Relaxed surfaces of MnFeSn4 (I422)

Miller indices refer to the conventional cell with roughly a = 6.7 Å, c = 5.4 Å. A slab's termination, or an adsorbate's site, needn't be the most stable one. Unless it was free, the lattice is the bulk crystal's, which may come from another functional.

A (110) slab (8 Fe, 8 Mn and 32 Sn atoms), relaxed in r2SCAN:
48
Lattice="5.4057 0 0 0 9.4442 0 0 0 33.0852" pbc="T T F"
Sn 1.638 0.785 7.184
Sn 1.065 3.937 7.184
Sn 4.054 2.361 8.402
Sn 1.351 7.083 8.453
Mn 0.015 0.051 9.523
Mn 2.688 4.671 9.523
Fe 2.68 0.037 9.563
Fe 0.023 4.685 9.563
Sn 4.054 7.083 9.951
Sn 1.351 2.361 10.2
Sn 4.054 0.862 11.87
Sn 4.055 3.86 11.87
Sn 1.35 5.583 11.864
Sn 1.353 8.584 11.864
Sn 4.054 7.083 13.256
Sn 1.351 2.361 13.404
Fe 2.695 4.729 14.194
Mn 5.398 4.729 14.205
Fe 0.008 9.438 14.194
Mn 2.711 9.437 14.205
Sn 4.054 2.361 15.024
Sn 1.351 7.083 15.023
Sn 4.049 5.565 16.528
Sn 4.06 8.601 16.528
Sn 1.357 0.843 16.556
Sn 1.346 3.879 16.556
Sn 4.054 2.361 18.061
Sn 1.351 7.083 18.061
Mn 0.008 0.007 18.88
Fe 2.711 0.007 18.891
Mn 2.695 4.715 18.88
Fe 5.397 4.715 18.891
Sn 4.054 7.083 19.681
Sn 1.351 2.361 19.829
Sn 4.056 0.86 21.221
Sn 4.053 3.862 21.221
Sn 1.352 5.584 21.214
Sn 1.351 8.582 21.214
Sn 4.054 7.083 22.884
Sn 1.351 2.361 23.135
Fe 2.726 4.759 23.521
Fe 5.383 9.407 23.521
Mn 5.39 4.774 23.561
Mn 2.718 9.393 23.561
Sn 4.054 2.361 24.635
Sn 1.351 7.083 24.683
Sn 3.768 5.506 25.9
Sn 4.34 8.66 25.9

A (312) slab (8 Fe, 8 Mn and 32 Sn atoms, net moment 0.8 μB), relaxed in r2SCAN with the first 20 atoms held:
48
Lattice="5.4409 0 0 -0.0703 13.2835 0 0 0 27.0639" pbc="T T F"
Mn 0 0 11.041
Fe 2.685 6.642 11.041
Sn -0.035 7.223 11.622
Sn 2.622 9.431 11.574
Sn 4.063 4.403 12.121
Sn 1.406 2.195 12.169
Mn 1.343 4.985 12.702
Fe 4.028 11.626 12.702
Sn 4.035 1.132 13.234
Sn 1.308 12.208 13.282
Sn 2.748 7.18 13.83
Sn -0.035 9.388 13.782
Fe 0 3.328 14.362
Mn 2.685 9.97 14.362
Sn 2.72 3.909 14.943
Sn 5.378 6.117 14.895
Sn 1.378 1.089 15.442
Sn 4.091 12.165 15.49
Mn 4.098 1.671 16.023
Fe 1.343 8.313 16.023
Sn 2.656 0.616 7.111
Sn 5.371 2.859 7.304
Mn 2.64 3.309 7.814
Fe -0.038 10.028 8.021
Sn 2.731 10.491 8.039
Sn 5.322 12.768 8.159
Sn 3.948 5.633 8.685
Sn 1.299 7.804 8.813
Fe 1.346 1.617 9.432
Mn 4.033 8.283 9.423
Sn 1.205 4.548 9.869
Sn 4.044 2.176 9.956
Sn 2.656 12.604 10.273
Sn -0.031 10.51 10.609
Sn 1.3 11.078 16.499
Sn 4.057 9 16.795
Sn 2.684 6.155 17.115
Sn 0.105 3.779 17.202
Fe 2.749 0.045 17.62
Mn -0.026 6.67 17.637
Sn 0.053 0.574 18.251
Sn 2.854 2.631 18.436
Sn 1.347 8.755 18.908
Sn 3.979 11.2 18.947
Fe 4.09 5.022 19.123
Mn 1.283 11.531 19.224
Sn 1.324 5.169 19.76
Sn 4.012 7.544 19.989

A (321) slab (12 Fe, 12 Mn and 48 Sn atoms), relaxed in r2SCAN with the first 30 atoms held:
72
Lattice="10.8457 0 0 4.1101 12.6318 0 0 0 24.6383" pbc="T T F"
Sn 5.44 4.03 10.4
Sn 10.863 4.03 10.4
Fe 6.804 6.52 10.491
Fe 12.227 6.52 10.491
Sn 5.462 0.584 10.644
Sn 10.885 0.584 10.644
Sn 2.69 1.997 11.214
Sn 8.113 1.997 11.214
Mn 5.457 8.693 11.367
Mn 10.88 8.693 11.367
Sn 6.822 11.183 11.458
Sn 12.244 11.183 11.458
Sn 2.746 8.377 12.152
Sn 8.169 8.377 12.152
Fe 4.11 10.867 12.243
Fe 9.533 10.867 12.243
Sn 2.767 4.931 12.396
Sn 8.19 4.931 12.396
Sn 5.418 6.344 12.965
Sn 10.841 6.344 12.965
Mn 4.076 0.408 13.119
Mn 9.499 0.408 13.119
Sn 5.44 2.898 13.21
Sn 10.863 2.898 13.21
Sn 1.364 0.092 13.903
Sn 6.787 0.092 13.903
Fe 2.729 2.581 13.994
Fe 8.151 2.581 13.994
Sn 5.496 9.277 14.148
Sn 10.919 9.277 14.148
Sn 3.965 4.41 7.059
Sn 9.388 4.41 7.059
Sn 6.702 6.002 7.702
Sn 12.125 6.002 7.702
Mn 5.45 0.112 7.928
Mn 10.873 0.112 7.928
Sn 1.362 2.596 7.917
Sn 6.785 2.596 7.917
Sn 6.862 12.462 8.412
Sn 12.285 12.462 8.412
Fe 4.048 2.279 8.833
Fe 9.471 2.279 8.833
Sn 6.879 8.797 8.85
Sn 12.302 8.797 8.85
Sn 4.123 10.28 9.367
Sn 9.546 10.28 9.367
Sn 4.112 6.795 9.612
Sn 9.535 6.795 9.612
Mn 2.712 4.388 9.656
Mn 8.135 4.388 9.656
Sn 8.157 10.628 14.59
Sn 13.58 10.628 14.59
Mn 6.815 4.701 14.851
Mn 12.237 4.701 14.851
Sn 2.73 7.024 15.368
Sn 8.153 7.024 15.368
Fe 5.458 6.936 15.627
Fe 10.881 6.936 15.627
Sn 4.173 4.352 15.748
Sn 9.596 4.352 15.748
Sn 4.087 0.958 15.944
Sn 9.51 0.958 15.944
Sn 1.442 2.431 16.501
Sn 6.865 2.431 16.501
Mn 4.103 9.034 16.648
Mn 9.526 9.034 16.648
Sn 5.415 11.6 16.837
Sn 10.838 11.6 16.837
Fe 8.14 11.148 17.158
Fe 13.563 11.148 17.158
Sn 6.798 8.779 17.428
Sn 12.221 8.779 17.428

A (321) slab (12 Fe, 12 Mn and 48 Sn atoms, net moment 0.4 μB), relaxed in r2SCAN with the first 28 atoms held:
72
Lattice="10.8457 0 0 4.1101 12.6318 0 0 0 24.7914" pbc="T T F"
Fe 4.076 2.173 10.491
Fe 9.499 2.173 10.491
Sn 6.843 8.869 10.644
Sn 12.266 8.869 10.644
Sn 4.071 10.283 11.214
Sn 9.494 10.283 11.214
Mn 2.729 4.347 11.367
Mn 8.151 4.347 11.367
Sn 4.093 6.836 11.458
Sn 9.516 6.836 11.458
Sn 5.44 4.03 12.152
Sn 10.863 4.03 12.152
Fe 6.804 6.52 12.243
Fe 12.227 6.52 12.243
Sn 5.462 0.584 12.396
Sn 10.885 0.584 12.396
Sn 2.69 1.997 12.965
Sn 8.113 1.997 12.965
Mn 5.457 8.693 13.119
Mn 10.88 8.693 13.119
Sn 6.822 11.183 13.21
Sn 12.244 11.183 13.21
Sn 2.746 8.377 13.903
Sn 8.169 8.377 13.903
Fe 4.11 10.867 13.994
Fe 9.533 10.867 13.994
Sn 2.767 4.931 14.148
Sn 8.19 4.931 14.148
Sn 5.255 12.567 6.981
Sn 3.858 1.719 7.744
Sn 9.373 1.697 7.732
Sn 13.621 10.861 7.825
Mn 6.847 8.435 7.922
Mn 12.272 8.375 7.918
Sn 8.198 10.921 7.924
Sn 4.149 8.122 8.43
Sn 9.564 8.108 8.433
Fe 10.885 10.48 8.835
Fe 5.441 10.562 8.83
Sn 4.118 4.503 8.858
Sn 9.546 4.508 8.857
Sn 12.224 5.94 9.397
Sn 6.799 5.952 9.355
Sn 1.327 2.514 9.537
Sn 6.785 2.543 9.524
Mn 10.839 0.043 9.648
Mn 5.398 0.075 9.594
Sn 12.236 12.426 10.195
Sn 6.819 12.411 10.299
Sn 5.427 6.297 14.586
Sn 10.85 6.294 14.584
Mn 4.089 0.387 14.839
Mn 9.499 0.354 14.835
Sn 5.453 2.734 15.219
Sn 10.866 2.698 15.254
Fe 2.769 2.566 15.65
Fe 8.172 2.588 15.635
Sn 6.858 0.035 15.707
Sn 5.498 9.274 15.943
Sn 5.403 12.62 15.853
Sn 10.844 9.256 15.981
Sn 8.24 10.745 16.519
Sn 13.612 10.68 16.465
Mn 6.799 4.677 16.647
Mn 12.224 4.685 16.636
Sn 8.118 7.225 16.821
Sn 2.686 7.278 16.856
Fe 5.419 6.816 17.143
Fe 10.835 6.788 17.15
Sn 4.082 4.431 17.362
Sn 9.514 4.402 17.395
Sn 3.418 0.86 17.675

A (211) slab (8 Fe, 8 Mn and 32 Sn atoms), relaxed in r2SCAN with the first 24 atoms held:
48
Lattice="9.3833 0 0 4.6713 9.7882 0 0 0 23.4262" pbc="T T F"
Mn 7.048 4.138 9.753
Mn 9.383 9.032 9.753
Sn 0.02 0.033 9.982
Sn 2.356 4.927 9.982
Sn 3.118 1.516 10.357
Sn 5.454 6.41 10.357
Sn 6.306 1.488 10.456
Sn 8.641 6.382 10.456
Sn 9.404 2.971 10.831
Sn 11.739 7.865 10.831
Fe 4.712 3.76 11.06
Fe 7.048 8.654 11.06
Mn 2.376 3.382 12.366
Mn 4.712 8.276 12.366
Sn 7.068 4.171 12.595
Sn 9.404 9.065 12.595
Sn 7.83 0.76 12.971
Sn 10.166 5.654 12.971
Sn 1.634 0.732 13.069
Sn 3.97 5.626 13.069
Sn 4.732 2.215 13.445
Sn 7.068 7.109 13.445
Fe 9.424 3.004 13.673
Fe 11.76 7.898 13.673
Mn 9.337 0.048 7.225
Sn 4.905 0.524 7.166
Mn 11.673 4.942 7.225
Sn 7.241 5.418 7.166
Sn 1.532 2.31 7.691
Sn 7.746 2.316 7.674
Sn 3.868 7.204 7.691
Sn 10.082 7.211 7.674
Sn 4.7 3.764 8.176
Sn 7.035 8.658 8.176
Fe 9.369 4.508 8.569
Fe 11.704 9.402 8.569
Mn 7.129 2.609 14.954
Mn 9.464 7.503 14.954
Sn 2.39 3.356 15.292
Sn 4.725 8.25 15.292
Sn 6.311 0.015 15.635
Sn 8.646 4.909 15.635
Sn 5.496 4.826 15.857
Sn 7.832 9.721 15.857
Fe 4.757 2.242 16.042
Fe 7.093 7.136 16.042
Sn 9.441 1.488 16.071
Sn 11.776 6.382 16.071

A (100) slab (8 Fe, 8 Mn and 32 Sn atoms), relaxed in r2SCAN:
48
Lattice="5.4057 0 0 0 13.3267 0 0 0 26.4419" pbc="T T F"
Sn 1.005 1.266 7.05
Sn 4.35 5.42 7.091
Sn 1.005 7.93 7.05
Sn 4.35 12.084 7.091
Mn 2.719 3.29 8.272
Mn 2.719 9.953 8.272
Fe 0.003 3.328 8.418
Fe 0.003 9.992 8.418
Sn 4.049 1.006 9.144
Sn 1.408 5.627 9.088
Sn 4.049 7.669 9.144
Sn 1.408 12.291 9.088
Sn 1.328 2.214 10.485
Sn 4.084 4.448 10.486
Sn 1.328 8.878 10.485
Sn 4.084 11.111 10.486
Fe 2.699 6.657 11.513
Fe 2.699 13.321 11.513
Mn 5.402 6.66 11.552
Mn 5.402 13.323 11.552
Sn 4.052 2.243 12.641
Sn 1.338 4.411 12.627
Sn 4.052 8.906 12.641
Sn 1.338 11.074 12.627
Sn 1.349 1.103 13.801
Sn 4.041 5.599 13.815
Sn 1.349 7.767 13.801
Sn 4.041 12.262 13.815
Mn 2.699 3.35 14.89
Fe 5.402 3.353 14.929
Mn 2.699 10.013 14.89
Fe 5.402 10.016 14.929
Sn 4.031 1.132 15.957
Sn 1.381 5.562 15.956
Sn 4.031 7.795 15.957
Sn 1.381 12.225 15.956
Sn 1.347 2.341 17.298
Sn 1.347 9.004 17.298
Sn 4.111 4.382 17.354
Sn 4.111 11.046 17.354
Fe 2.705 0.018 18.024
Fe 2.705 6.681 18.024
Mn 0.016 0.057 18.17
Mn 0.016 6.72 18.17
Sn 3.708 2.08 19.391
Sn 1.647 4.589 19.351
Sn 3.708 8.743 19.391
Sn 1.647 11.253 19.351

A (510) slab (8 Fe, 8 Mn and 32 Sn atoms), relaxed in r2SCAN:
48
Lattice="5.4057 0 0 2.7028 17.0028 0 0 0 24.6617" pbc="T T F"
Sn 3.678 12.098 7.099
Sn 1.641 9.747 7.568
Sn 3.989 1.694 7.812
Mn 5.347 14.335 7.92
Fe 2.736 14.396 8.07
Sn 3.996 16.843 8.217
Sn 3.922 5.679 8.387
Sn 1.356 3.171 8.64
Mn 5.479 7.937 9.126
Sn 6.764 12.319 9.234
Fe 2.778 7.961 9.258
Sn 4.148 10.356 9.532
Sn 6.716 16.005 9.72
Fe 2.691 1.3 10.34
Mn 5.41 1.305 10.342
Sn 1.381 5.801 10.316
Sn 4.032 13.767 10.354
Sn 4.077 3.747 10.737
Sn 6.845 9.471 11.058
Sn 4.092 7.238 11.483
Mn 2.715 11.822 11.802
Fe 5.429 11.806 11.752
Sn 4.027 16.351 11.89
Sn 1.363 2.88 12.205
Sn 6.769 14.195 12.455
Sn 4.027 0.724 12.769
Mn 2.715 5.253 12.859
Fe 5.43 5.268 12.909
Sn 4.092 9.836 13.178
Sn 1.441 7.603 13.603
Sn 4.077 13.328 13.923
Sn 4.033 3.307 14.307
Sn 6.787 11.273 14.345
Fe 2.691 15.775 14.32
Mn 5.41 15.769 14.317
Sn 1.31 1.07 14.939
Sn 4.148 6.718 15.13
Sn 1.359 4.755 15.426
Fe 2.777 9.114 15.403
Mn 5.48 9.137 15.535
Sn 6.762 13.904 16.02
Sn 3.923 11.396 16.275
Sn 3.996 0.231 16.442
Fe 2.737 2.677 16.589
Mn 5.347 2.74 16.741
Sn 3.99 15.381 16.848
Sn 1.64 7.328 17.093
Sn 3.676 4.976 17.563
